Relaxed structures: R-3m Sb(0001) on Fm-3m Pt(111)

3 cells of Sb(0001) on 7 of Pt(111), with [1-100] along [2-31]; the film is strained by −1.8% and −1.8% in the plane and +2.4% along its normal. The learned potential PET-MAD placed the film on the substrate, for up to three pairs of terminations. DFT then relaxed up to 6 Å on each side of the interface, with the rest of the substrate held and the rest of the film rigid, and the same atoms of each slab alone.

The interface (Pt42Sb24), relaxed in r2SCAN+rVV10:
66
Lattice="-1.3914 7.2298 0 -5.5655 -4.8199 0 0 0 40.32" pbc="T T F"
Pt -5.564 -1.602 6.784
Pt -2.781 -1.602 6.784
Pt -4.172 0.808 6.784
Pt -1.389 0.808 6.784
Pt -5.564 3.218 6.784
Pt -2.781 3.218 6.784
Pt -1.39 5.628 6.784
Pt -5.565 -3.213 9.075
Pt -4.173 -0.803 9.075
Pt -1.391 -0.803 9.075
Pt -5.565 1.607 9.075
Pt -2.782 1.607 9.075
Pt -4.173 4.017 9.075
Pt -1.39 4.017 9.075
Pt -4.174 -2.41 11.326
Pt -5.566 0 11.326
Pt -2.783 0 11.326
Pt 0 0 11.326
Pt -4.174 2.41 11.326
Pt -1.391 2.41 11.326
Pt -2.783 4.82 11.326
Pt -5.562 -1.605 13.576
Pt -2.79 -1.601 13.567
Pt -4.177 0.809 13.577
Pt -1.391 0.805 13.567
Pt -5.566 3.207 13.567
Pt -2.775 3.218 13.567
Pt -1.394 5.623 13.577
Pt -5.557 -3.219 15.829
Pt -4.167 -0.801 15.849
Pt -1.391 -0.808 15.83
Pt -2.778 1.609 15.829
Pt -4.17 4.015 15.812
Pt -5.566 1.605 15.85
Pt -1.383 4.01 15.85
Pt -4.179 -2.401 18.149
Pt -4.17 2.399 18.148
Pt -2.767 4.825 18.149
Pt -5.561 0 18.169
Pt -2.8 -0.003 18.159
Pt -6.938 2.394 18.158
Pt -1.38 2.429 18.159
Sb -1.386 0.801 20.269
Sb -4.171 4.015 20.264
Sb -5.563 0.001 20.692
Sb -3.169 -0.829 22.03
Sb -6.041 2.488 22.036
Sb -1.91 3.158 22.031
Sb -5.111 -2.385 24.252
Sb -3.735 1.604 24.253
Sb -2.311 5.62 24.255
Sb -5.574 0.006 25.841
Sb -1.4 0.809 25.841
Sb -4.183 4.022 25.841
Sb -3.257 -0.797 28.154
Sb -6.039 2.416 28.154
Sb -1.865 3.22 28.154
Sb -5.113 -2.405 29.69
Sb -3.722 1.612 29.69
Sb -2.331 5.629 29.69
Sb -5.573 0.012 32.079
Sb -1.399 0.815 32.079
Sb -4.182 4.028 32.079
Sb -3.256 -0.794 33.62
Sb -6.039 2.42 33.62
Sb -1.865 3.223 33.62

The strained slab of R-3m Sb(0001) alone (Sb24), relaxed in r2SCAN+rVV10:
24
Lattice="-1.3914 7.2298 0 -5.5655 -4.8199 0 0 0 26.88" pbc="T T F"
Sb -5.567 0.004 6.827
Sb -1.395 0.805 6.827
Sb -4.176 4.018 6.827
Sb -3.248 -0.801 8.366
Sb -6.031 2.415 8.366
Sb -1.856 3.218 8.366
Sb -5.105 -2.408 10.742
Sb -3.714 1.61 10.742
Sb -2.322 5.627 10.742
Sb -5.569 0.003 12.274
Sb -1.395 0.806 12.274
Sb -4.178 4.02 12.274
Sb -3.252 -0.8 14.586
Sb -6.035 2.413 14.586
Sb -1.861 3.217 14.586
Sb -5.109 -2.407 16.122
Sb -3.717 1.609 16.122
Sb -2.326 5.626 16.122
Sb -5.568 0.009 18.512
Sb -1.394 0.812 18.512
Sb -4.177 4.025 18.512
Sb -3.252 -0.797 20.053
Sb -6.034 2.417 20.053
Sb -1.86 3.22 20.053
